Relaxed structures from a DFT study of these cases:
- HfCl4 adsorbed on a full inhibitor layer of hexanethiol (bound by HexSH → C6H13S* + ½ H2; 6.1 per nm²) on bare W(110)
- the reaction HfCl4 → HfCl3* + Cl* at a full inhibitor layer of hexanethiol (bound by HexSH → C6H13S* + ½ H2; 6.1 per nm²) on bare W(110)
- the reaction [C6H13S]* + HfCl4 → Cl* + [C6H13S]HfCl3 at a full inhibitor layer of hexanethiol (bound by HexSH → C6H13S* + ½ H2; 6.1 per nm²) on bare W(110)
- HfCl4 adsorbed on a full inhibitor layer of hexanethiol (bound by HexSH → C6H13S* + ½ H2; 6.1 per nm²), less one molecule per cell, on bare W(110)
- the reaction HfCl4 → HfCl3* + Cl* at a full inhibitor layer of hexanethiol (bound by HexSH → C6H13S* + ½ H2; 6.1 per nm²), less one molecule per cell, on bare W(110)
- the reaction [C6H13S]* + HfCl4 → Cl* + [C6H13S]HfCl3 at a full inhibitor layer of hexanethiol (bound by HexSH → C6H13S* + ½ H2; 6.1 per nm²), less one molecule per cell, on bare W(110)

They can include metastable forms and reference structures, such as a clean host or a free molecule. Learned potentials proposed many of the starting structures, and made any amorphous part.

A slab (C54Cl4H117HfS9W84), relaxed in r2SCAN+rVV10 with the first 42 atoms held:
269
Lattice="12.9382 0 0 -5.9863 11.47 0 0 0 35" pbc="T T F"
W 3.862 0.273 6
W 11.586 0.819 6
W 6.373 1.365 6
W 1.159 1.912 6
W 8.883 2.458 6
W 3.669 3.004 6
W -1.545 3.55 6
W 6.179 4.096 6
W 0.965 4.643 6
W 8.69 5.189 6
W 3.476 5.735 6
W -1.738 6.281 6
W 5.986 6.827 6
W 0.772 7.374 6
W 8.497 7.92 6
W 3.283 8.466 6
W -1.931 9.012 6
W 5.793 9.558 6
W 0.579 10.104 6
W -4.635 10.651 6
W 3.09 11.197 6
W 0 0 8.235
W 7.724 0.546 8.235
W 2.51 1.092 8.235
W 10.235 1.639 8.235
W 5.021 2.185 8.235
W -0.193 2.731 8.235
W 7.531 3.277 8.235
W 2.317 3.823 8.235
W 10.042 4.37 8.235
W 4.828 4.916 8.235
W -0.386 5.462 8.235
W 7.338 6.008 8.235
W 2.124 6.554 8.235
W -3.09 7.101 8.235
W 4.635 7.647 8.235
W -0.579 8.193 8.235
W 7.145 8.739 8.235
W 1.931 9.285 8.235
W -3.283 9.832 8.235
W 4.441 10.378 8.235
W -0.772 10.924 8.235
W -1.779 6.287 10.433
W 0.806 7.359 10.435
W -1.935 9.011 10.445
W 3.864 0.258 10.494
W 11.602 0.827 10.474
W 6.384 1.355 10.495
W 1.146 1.905 10.483
W 8.878 2.469 10.457
W 3.69 2.985 10.45
W -1.539 3.553 10.458
W 6.174 4.095 10.458
W 0.97 4.636 10.456
W 8.692 5.198 10.463
W 3.49 5.745 10.494
W 5.99 6.832 10.463
W 8.498 7.939 10.48
W 3.278 8.466 10.502
W 5.784 9.56 10.485
W 0.573 10.128 10.491
W -4.635 10.652 10.457
W 3.074 11.188 10.494
W -0.596 8.126 12.526
W 10.214 1.664 12.577
W 7.509 3.281 12.646
W 2.394 3.828 12.589
W 4.828 4.908 12.632
W -0.43 5.477 12.559
W 7.345 6.029 12.625
W 7.123 8.744 12.628
W 0.024 0.062 12.721
W 2.533 1.08 12.663
W 4.983 2.197 12.683
W -0.148 2.779 12.743
W 10.014 4.353 12.69
W 2.034 6.486 12.749
W -3.098 7.06 12.718
W 4.646 7.657 12.749
W 1.908 9.235 12.715
W -3.318 9.844 12.725
W 4.485 10.421 12.681
W -0.761 10.886 12.707
W 7.76 0.628 12.777
S 0.939 4.694 14.34
S -1.621 9.155 14.379
S 5.793 6.287 14.511
S 2.847 7.873 14.495
S -4.943 9.963 14.562
Cl 1.062 10.672 14.625
S -0.556 1.39 14.687
S 3.548 1.987 14.724
S -2.711 5.694 14.739
S 7.879 2.311 14.835
Cl 4.69 10.21 15.156
Hf 9.989 1.09 15.426
H 8.102 7.789 15.575
H 5.142 4.27 15.712
H -0.192 7.985 15.776
H 5.748 2.503 15.941
C 5.025 5.329 15.938
H 3.959 5.562 15.885
H 4.785 0.328 16.027
H 1.396 0.864 15.95
H 8.134 6.015 15.95
C 7.751 8.742 15.96
H -2.913 11.405 15.962
C 3.787 0.746 16.119
C 0.419 4.941 16.108
H -0.025 5.938 16.092
C -1.115 8.485 16.057
H 6.667 8.695 16.086
C 0.45 1.311 16.23
C 6.697 2.074 16.249
H -0.407 4.234 16.2
H 8.79 4.392 16.151
C 9.039 5.448 16.153
H -1.864 7.713 16.225
H 6.585 0.994 16.336
C 2.287 8.125 16.272
H 1.791 9.093 16.265
H 1.554 7.335 16.429
H 0.611 2.342 16.538
Cl 10.684 2.907 16.896
H 1.962 3.831 17.142
H 4.11 8.865 17.11
H -0.082 10.054 17.131
H 6.753 10.929 17.15
C 1.418 4.775 17.23
H 2.175 5.563 17.206
H -3.452 8.822 17.22
C -4.484 9.17 17.237
C -0.278 0.531 17.319
H 11.592 0.744 17.314
H 6.699 5.384 17.266
C 5.665 5.722 17.26
H 5.723 6.811 17.343
H 3.864 7.14 17.311
C 3.364 8.1 17.324
C -0.933 9.377 17.26
H -4.423 10.259 17.296
Cl 8.953 0.005 17.401
C 3.572 1.476 17.441
H 2.576 1.925 17.439
H -2.134 5.599 17.361
C 9.745 5.863 17.444
H -1.812 9.997 17.41
H 4.271 2.315 17.492
C 7.258 2.632 17.55
H 8.342 2.554 17.531
H -3.229 6.949 17.539
H 7.034 3.691 17.63
H 4.681 4.1 18.299
H 0.168 7.867 18.323
H 7.709 7.538 18.419
H -0.115 4.037 18.546
C 0.635 4.838 18.544
C 4.919 5.155 18.47
C -0.715 8.491 18.489
C 7.748 8.63 18.477
H 6.703 8.969 18.472
H 6.669 0.838 18.572
H 9.247 4.156 18.642
H 3.952 5.656 18.568
H 0.06 5.771 18.563
H -1.557 7.797 18.583
C 3.72 0.629 18.702
C 0.219 0.927 18.705
H 0.455 1.998 18.695
C 9.212 5.242 18.73
C 2.784 8.353 18.712
H 2.119 9.22 18.672
H -2.939 11.236 18.653
H 4.728 0.219 18.751
C 6.768 1.903 18.798
H 1.163 0.42 18.914
H 8.163 5.51 18.877
H 2.171 7.497 19.02
H 5.777 2.263 19.079
H 4.457 9.472 19.438
H 11.285 1.299 19.686
H 8.674 1.609 19.74
H -3.459 8.825 19.748
H 0.27 9.967 19.72
H 2.097 3.855 19.79
H 6.507 4.567 19.793
C 1.474 4.755 19.809
C 5.692 5.295 19.779
H -1.868 5.474 19.784
H 2.171 5.599 19.846
H 6.168 6.282 19.82
H 4.545 7.757 19.808
C 3.859 8.61 19.758
C -4.534 9.043 19.787
C -0.56 9.252 19.797
C 12.182 0.689 19.852
H -4.616 10.128 19.909
H 5.858 11.115 19.864
C 3.437 1.401 19.988
H 2.419 1.796 19.964
C 7.7 2.045 19.994
H 4.093 2.277 20.041
C -2.932 5.662 19.961
H -1.459 9.845 19.975
H -3.028 6.743 20.113
H 7.88 3.101 20.207
H 0.561 7.725 20.801
H 4.258 4.185 20.941
H 7.94 7.277 20.915
H 6.885 0.334 20.996
H 0.492 1.956 21.044
C 4.839 5.109 21.027
H -0.033 5.653 21.028
H -1.169 7.614 21.035
C -0.337 8.324 20.983
C 7.789 8.359 21
H 6.706 8.514 20.982
H -0.064 3.912 21.056
H 9.795 3.865 21.11
C 0.613 4.774 21.065
H 4.101 5.917 21.084
C 3.271 8.886 21.136
H 2.66 9.796 21.078
C 3.625 0.565 21.247
C -0.105 1.049 21.186
C 7.135 1.374 21.238
C 9.568 4.931 21.225
H -3.025 11.164 21.206
H 4.642 0.167 21.26
H 8.477 4.996 21.315
H 2.583 8.077 21.405
H 0.614 0.269 21.456
H 6.187 1.857 21.503
H 5.055 9.795 21.972
H 11.181 2.107 22.1
H 9.002 0.866 22.203
C 4.317 9.032 22.231
C 11.862 1.283 22.331
H 6.352 4.225 22.305
C 5.664 5.075 22.306
H -3.489 8.754 22.339
C -4.579 8.851 22.322
C -0.212 9.047 22.317
H 0.614 9.762 22.306
C 8.078 1.403 22.43
H 2.11 3.953 22.409
C 1.42 4.797 22.355
H 2.017 5.711 22.424
H 6.266 5.983 22.411
H 4.856 8.094 22.386
H 11.251 0.401 22.532
C 3.373 1.337 22.533
H -1.649 5.355 22.485
C -2.735 5.455 22.506
H -4.815 9.905 22.489
H 2.341 1.69 22.588
H 4.026 2.213 22.601
H -1.124 9.601 22.551
H 8.351 2.428 22.695
H -2.967 6.513 22.655
H -0.032 8.343 23.133
H 0.772 4.757 23.234
H 5.029 4.991 23.19
H 7.961 8.286 23.168
H 3.863 9.317 23.183
H 7.628 0.939 23.311
H -0.548 1.536 23.254
H 3.559 0.718 23.413
H 9.838 4.911 23.38

A slab (C54H117S9W84), relaxed in r2SCAN+rVV10 with the first 42 atoms held:
264
Lattice="12.9382 0 0 -5.9863 11.47 0 0 0 30" pbc="T T F"
W 3.862 0.273 6
W 11.586 0.819 6
W 6.373 1.365 6
W 1.159 1.912 6
W 8.883 2.458 6
W 3.669 3.004 6
W -1.545 3.55 6
W 6.179 4.096 6
W 0.965 4.643 6
W 8.69 5.189 6
W 3.476 5.735 6
W -1.738 6.281 6
W 5.986 6.827 6
W 0.772 7.374 6
W 8.497 7.92 6
W 3.283 8.466 6
W -1.931 9.012 6
W 5.793 9.558 6
W 0.579 10.104 6
W -4.635 10.651 6
W 3.09 11.197 6
W 0 0 8.235
W 7.724 0.546 8.235
W 2.51 1.092 8.235
W 10.235 1.639 8.235
W 5.021 2.185 8.235
W -0.193 2.731 8.235
W 7.531 3.277 8.235
W 2.317 3.823 8.235
W 10.042 4.37 8.235
W 4.828 4.916 8.235
W -0.386 5.462 8.235
W 7.338 6.008 8.235
W 2.124 6.554 8.235
W -3.09 7.101 8.235
W 4.635 7.647 8.235
W -0.579 8.193 8.235
W 7.145 8.739 8.235
W 1.931 9.285 8.235
W -3.283 9.832 8.235
W 4.441 10.378 8.235
W -0.772 10.924 8.235
W 0.561 10.107 10.443
W 3.85 0.265 10.498
W 11.605 0.827 10.472
W 6.381 1.369 10.46
W 1.154 1.905 10.494
W 8.891 2.463 10.46
W 3.676 2.988 10.452
W -1.537 3.567 10.484
W 6.169 4.098 10.458
W 0.975 4.635 10.481
W 8.691 5.187 10.451
W 3.489 5.745 10.491
W -1.75 6.283 10.453
W 5.988 6.825 10.459
W 0.779 7.346 10.461
W 8.494 7.936 10.473
W 3.279 8.472 10.468
W -1.931 9.01 10.466
W 5.784 9.547 10.485
W -4.632 10.641 10.488
W 3.092 11.203 10.464
W 7.707 0.539 12.628
W 10.21 1.671 12.641
W 7.509 3.285 12.641
W 2.312 3.831 12.634
W 10.028 4.358 12.631
W 4.803 4.907 12.629
W 7.345 5.997 12.629
W -3.127 7.061 12.618
W -0.572 8.201 12.597
W 1.938 9.299 12.635
W 4.477 10.441 12.617
W -0.696 10.959 12.646
W -0.02 0.038 12.723
W 2.532 1.082 12.691
W 5.002 2.211 12.68
W -0.204 2.715 12.706
W 2.096 6.599 12.654
W 7.139 8.75 12.659
W -0.432 5.468 12.765
W 4.63 7.649 12.787
W -3.3 9.815 12.797
S 8.563 2.005 14.441
S 1.322 5.131 14.442
S 3.534 9.101 14.414
S -2.192 5.812 14.525
S 5.803 6.295 14.487
S -1.34 9.504 14.472
S 3.678 2.061 14.709
S -4.895 9.714 14.691
S -0.538 1.358 14.762
H 8.57 7.499 15.53
H 0.46 8.344 15.502
H 4.752 4.38 15.621
H 9.121 4.437 15.685
H 7.594 0.214 15.777
H 5.172 0.467 15.769
H 1.431 0.61 15.918
H 10.778 3.841 15.914
C 10.141 4.73 15.945
C -0.503 8.651 15.918
C 7.979 1.204 16.034
C 5.104 5.359 15.956
H -1.125 7.762 16.046
C 8.213 8.414 16.008
C 4.25 0.947 16.094
C 0.732 1.422 16.12
H 1.278 2.365 16.071
H 3.489 0.176 16.236
H 0.031 4.178 16.197
C 0.683 5.057 16.191
H 4.236 5.961 16.234
C 3.213 8.892 16.223
H 7.141 1.836 16.344
H 0.064 5.95 16.277
H 2.653 7.951 16.274
H 7.184 8.25 16.338
H 2.529 9.71 16.469
H 9.803 0.384 16.822
H 6.791 4.421 16.912
H 5.067 8.045 16.923
H 9.644 2.109 17.04
H -3.606 9.952 17.032
C 9.082 1.17 17.072
H 2.416 4.164 17.111
C 6.122 5.274 17.083
H 6.762 6.165 17.076
H -2.891 8.358 17.132
H 4.986 9.798 17.051
H 0.385 10.214 17.091
H 5.248 2.507 17.179
C -3.845 8.888 17.158
C 4.4 8.878 17.166
C -0.362 9.422 17.206
C 4.446 1.779 17.35
C 1.719 4.99 17.29
C -2.73 5.467 17.269
H 2.318 5.908 17.296
H -1.789 6.026 17.336
H 9.404 6.207 17.315
H 12.387 0.289 17.417
C 0.039 1.214 17.456
H 3.541 2.368 17.538
H -1.301 9.913 17.462
H -0.684 2.022 17.634
H 0.962 7.952 18.081
C 0.032 8.476 18.338
H 1.708 0.29 18.44
H 5.684 0.374 18.408
H 10.927 3.795 18.408
C 5.442 5.165 18.444
H -0.739 7.699 18.421
H 7.92 0.05 18.504
C 8.513 0.973 18.472
H 9.182 3.98 18.458
H 4.782 4.292 18.467
C 10.125 4.541 18.477
C -4.502 8.691 18.517
C 4.763 0.936 18.579
C 1.033 1.139 18.609
H 1.67 2.032 18.599
H 0.436 3.9 18.635
C 1.022 4.828 18.641
H 4.786 6.035 18.574
H 8.051 7.665 18.59
C 3.869 8.745 18.594
H 7.557 9.345 18.584
H 3.971 0.187 18.706
H 7.801 1.786 18.678
H 3.283 7.818 18.667
H 0.296 5.64 18.766
H 3.155 9.558 18.777
H 10.234 0.089 19.421
H 10.186 1.836 19.511
H 7.047 4.207 19.525
C 9.559 0.94 19.575
C 6.414 5.101 19.613
H 7.101 5.956 19.563
H 5.617 7.928 19.576
H -2.715 8.27 19.634
H 1.003 9.887 19.648
H -3.156 9.965 19.615
H 2.703 4.019 19.722
C 4.906 8.752 19.709
C -3.572 8.952 19.691
C 0.181 9.162 19.688
H 5.499 9.673 19.66
H 5.731 2.435 19.784
C 1.964 4.822 19.835
C -2.687 5.291 19.797
H -1.785 5.916 19.77
C 4.9 1.725 19.872
H 2.543 5.756 19.851
H 9.407 5.981 19.912
H -0.724 9.741 19.896
H 12.727 0.095 20.032
C 0.393 1.011 19.985
H 3.998 2.328 20.029
H -0.312 1.839 20.141
H 1.31 7.581 20.606
C 0.421 8.184 20.827
H 2.109 0.16 20.945
H -1.768 3.685 20.875
H -0.42 7.481 20.865
H 6.069 0.286 20.951
C 8.934 0.853 20.962
H 2.043 1.902 21.026
H 9.427 3.74 21.03
H 5.03 4.246 21.017
C 10.324 4.369 21.005
C 5.712 5.099 20.965
H 5.078 5.989 21.037
C -4.266 8.784 21.035
H 2.324 11.423 21.016
H 4.344 0.062 21.105
C 5.127 0.827 21.082
C 1.426 1 21.104
H 8.244 1.697 21.097
H 3.625 7.74 21.105
H 8.211 7.788 21.07
C 4.236 8.651 21.076
H 7.843 9.496 21.099
H 0.702 3.697 21.158
C 1.226 4.658 21.157
H 0.446 5.423 21.225
H 3.531 9.483 21.18
H 10.656 0.005 21.963
C 9.959 0.836 22.086
H 10.549 1.755 22.093
H 7.319 4.175 22.092
C 6.678 5.059 22.139
H 7.335 5.933 22.136
H 5.897 7.81 22.193
H -2.509 8.246 22.181
C 5.204 8.652 22.249
C 0.579 8.858 22.183
C -3.337 8.958 22.226
H 1.435 9.536 22.188
H -2.906 9.963 22.248
H 2.92 3.986 22.333
C -2.47 5.114 22.324
H -1.553 5.71 22.34
H 5.805 9.564 22.264
C 5.146 1.571 22.408
H 5.936 2.325 22.429
C 2.139 4.75 22.37
H 2.639 5.722 22.411
H -0.308 9.446 22.432
C 0.826 0.916 22.499
H 9.631 5.797 22.483
H 0.236 0.004 22.622
H 4.196 2.083 22.585
H 0.162 1.763 22.694
H 0.731 8.126 22.979
H 9.485 0.733 23.065
H 6.153 5.041 23.096
H 5.316 0.889 23.245
H 10.503 4.428 23.173
H 4.674 8.588 23.201
H -3.86 8.803 23.173
H 1.601 0.915 23.269
H 1.586 4.618 23.303

A slab (C48ClH104S8W84), relaxed in r2SCAN+rVV10 with the first 42 atoms held:
245
Lattice="12.9382 0 0 -5.9863 11.47 0 0 0 35" pbc="T T F"
W 3.862 0.273 6
W 11.586 0.819 6
W 6.373 1.365 6
W 1.159 1.912 6
W 8.883 2.458 6
W 3.669 3.004 6
W -1.545 3.55 6
W 6.179 4.096 6
W 0.965 4.643 6
W 8.69 5.189 6
W 3.476 5.735 6
W -1.738 6.281 6
W 5.986 6.827 6
W 0.772 7.374 6
W 8.497 7.92 6
W 3.283 8.466 6
W -1.931 9.012 6
W 5.793 9.558 6
W 0.579 10.104 6
W -4.635 10.651 6
W 3.09 11.197 6
W 0 0 8.235
W 7.724 0.546 8.235
W 2.51 1.092 8.235
W 10.235 1.639 8.235
W 5.021 2.185 8.235
W -0.193 2.731 8.235
W 7.531 3.277 8.235
W 2.317 3.823 8.235
W 10.042 4.37 8.235
W 4.828 4.916 8.235
W -0.386 5.462 8.235
W 7.338 6.008 8.235
W 2.124 6.554 8.235
W -3.09 7.101 8.235
W 4.635 7.647 8.235
W -0.579 8.193 8.235
W 7.145 8.739 8.235
W 1.931 9.285 8.235
W -3.283 9.832 8.235
W 4.441 10.378 8.235
W -0.772 10.924 8.235
W 6.388 1.358 10.434
W 5.992 6.798 10.446
W 3.843 0.279 10.469
W 11.6 0.82 10.483
W 1.175 1.924 10.51
W 8.879 2.462 10.456
W 3.67 2.994 10.462
W -1.548 3.554 10.502
W 6.174 4.105 10.474
W 0.953 4.658 10.467
W 8.699 5.189 10.459
W 3.467 5.713 10.5
W -1.763 6.291 10.453
W 0.763 7.377 10.498
W 8.481 7.926 10.459
W 3.289 8.464 10.477
W -1.937 9.004 10.47
W 5.793 9.553 10.47
W 0.567 10.11 10.452
W -4.611 10.649 10.451
W 3.094 11.198 10.509
W 7.726 0.546 12.628
W 5.075 2.148 12.582
W -0.189 2.767 12.642
W 7.557 3.297 12.627
W 10.039 4.385 12.623
W 2.14 6.603 12.626
W 4.635 7.637 12.631
W -0.608 8.2 12.632
W 7.13 8.755 12.588
W -0.746 10.942 12.6
W 6.938 11.448 12.629
W 2.544 1.086 12.737
W 4.834 4.906 12.713
W 7.307 6.001 12.669
W -3.117 7.151 12.66
W -3.33 9.822 12.653
W 4.457 10.404 12.666
W 10.211 1.666 12.784
W 2.285 3.829 12.774
W -0.396 5.504 12.763
W 1.911 9.323 12.774
S 11.973 1.235 14.43
S 3.633 2.692 14.403
S 3.65 8.885 14.427
S 8.447 1.978 14.524
S 1.302 5.276 14.492
S -2.171 5.85 14.51
S 0.124 9.684 14.514
S 5.93 6.002 14.685
Cl -3.573 11.03 14.875
H 9.166 4.347 15.601
H -1.66 8.568 15.698
H 6.774 0.793 15.808
H 6.177 3.851 15.824
H 2.346 11.416 15.839
C 10.132 4.747 15.91
H -0.114 7.715 15.903
C -0.601 8.694 15.938
C 7.849 0.921 15.961
H 10.844 3.919 15.952
H 5.964 10.961 16.025
C 11.608 0.524 16.113
C 6.367 4.885 16.119
H 3.37 7.231 16.077
C 3.216 8.311 16.14
H 10.521 0.537 16.199
H 2.164 2.113 16.157
C 3.126 2.63 16.181
H 0.615 3.818 16.24
C 0.655 4.908 16.206
H -0.362 5.291 16.179
H 2.149 8.517 16.235
H 7.44 5.015 16.263
H 2.961 3.678 16.422
H 4.182 0.93 16.967
H 0.427 1.249 17.105
H 5.07 2.45 17.105
H 5.076 8.713 17.145
C 4.074 1.998 17.177
C -2.867 5.537 17.204
H 9.235 6.246 17.165
H 3.906 10.021 17.245
H -0.898 10.375 17.232
C 12.279 1.253 17.254
C 8.178 1.586 17.281
H 9.247 1.83 17.32
H -0.979 2.302 17.269
H 7.654 2.546 17.335
H 4.576 4.965 17.32
H 2.476 5.304 17.326
H -1.965 6.154 17.299
C 4.008 8.931 17.268
C -0.382 9.409 17.257
C 5.61 5.328 17.36
C 1.401 5.504 17.378
H 5.547 6.423 17.363
H 1.301 6.594 17.368
H 0.683 9.636 17.385
H 10.781 3.917 18.427
H 9.041 4.047 18.384
C 9.957 4.642 18.436
H -0.419 7.591 18.412
H -1.953 8.437 18.374
H 2.328 11.226 18.416
H 6.735 0.513 18.474
C 7.81 0.73 18.489
C -0.87 8.591 18.451
C 11.931 0.588 18.583
H 2.493 1.759 18.607
C 3.48 2.236 18.566
H 3.591 7.3 18.612
C 3.494 8.392 18.602
H 6.324 11.029 18.583
H 10.84 0.505 18.659
H 3.293 3.312 18.681
H 0.952 3.848 18.675
H 6.392 3.787 18.651
C 0.828 4.938 18.674
C 6.279 4.877 18.653
H -0.254 5.115 18.691
H 7.294 5.288 18.676
H 2.417 8.595 18.671
H 4.477 0.689 19.689
H 5.291 2.241 19.741
C 9.993 5.422 19.743
C -0.487 1.329 19.807
H 0.606 1.412 19.757
C 8.181 1.394 19.809
H 9.255 1.625 19.815
C 4.302 1.768 19.756
H -0.868 2.358 19.798
H -2.032 6.028 19.777
H 9.163 6.143 19.768
H 5.256 8.749 19.798
C 4.181 8.973 19.829
C -0.531 9.231 19.792
H 0.552 9.4 19.849
H 4.104 10.067 19.81
H 7.675 2.365 19.877
H 4.549 4.845 19.934
C 5.545 5.303 19.916
H 2.527 5.362 19.93
C 1.442 5.521 19.937
H 5.385 6.387 19.896
H 1.303 6.609 19.946
H -0.989 10.224 19.851
H 10.748 3.8 20.929
H 9.009 3.94 20.946
H -0.535 7.4 20.91
H -2.059 8.255 20.95
H 6.756 0.352 21.032
C 7.831 0.56 21.034
C 9.93 4.528 20.975
C -0.974 8.4 20.989
H 2.338 11.053 20.958
H 10.959 0.524 21.114
C 12.048 0.649 21.109
H 2.622 1.597 21.081
C 3.6 2.094 21.071
H 3.388 3.17 21.101
H 3.659 7.351 21.139
C 3.582 8.443 21.126
H 2.507 8.662 21.136
H 6.475 11.104 21.129
H 1.04 3.835 21.201
H 6.522 3.855 21.161
C 0.845 4.913 21.199
C 6.299 4.928 21.185
H -0.245 5.018 21.16
H 7.268 5.437 21.182
H 4.584 0.62 22.318
C 8.225 1.233 22.342
C 4.389 1.694 22.307
H 5.356 2.202 22.34
C 10.005 5.299 22.286
C -0.584 9.019 22.324
C -0.46 1.409 22.356
H 9.302 1.414 22.386
H 0.627 1.515 22.4
H 7.732 2.203 22.45
H -0.888 2.415 22.37
H -1.992 5.848 22.371
H 9.196 6.032 22.359
H 5.309 8.82 22.384
C 4.234 9.022 22.374
H 0.495 9.183 22.384
H 4.105 10.106 22.42
H 4.598 4.732 22.515
C 5.552 5.262 22.468
C 1.375 5.541 22.479
H 5.342 6.331 22.536
H 1.154 6.611 22.512
H -1.069 9.987 22.464
H 2.46 5.431 22.552
H 9.929 4.632 23.147
H 7.951 0.624 23.206
H 3.851 1.945 23.224
H -0.872 8.381 23.163
H 12.158 0.897 23.266
H 3.805 8.595 23.283
H 6.13 4.979 23.351
H 0.933 5.08 23.365
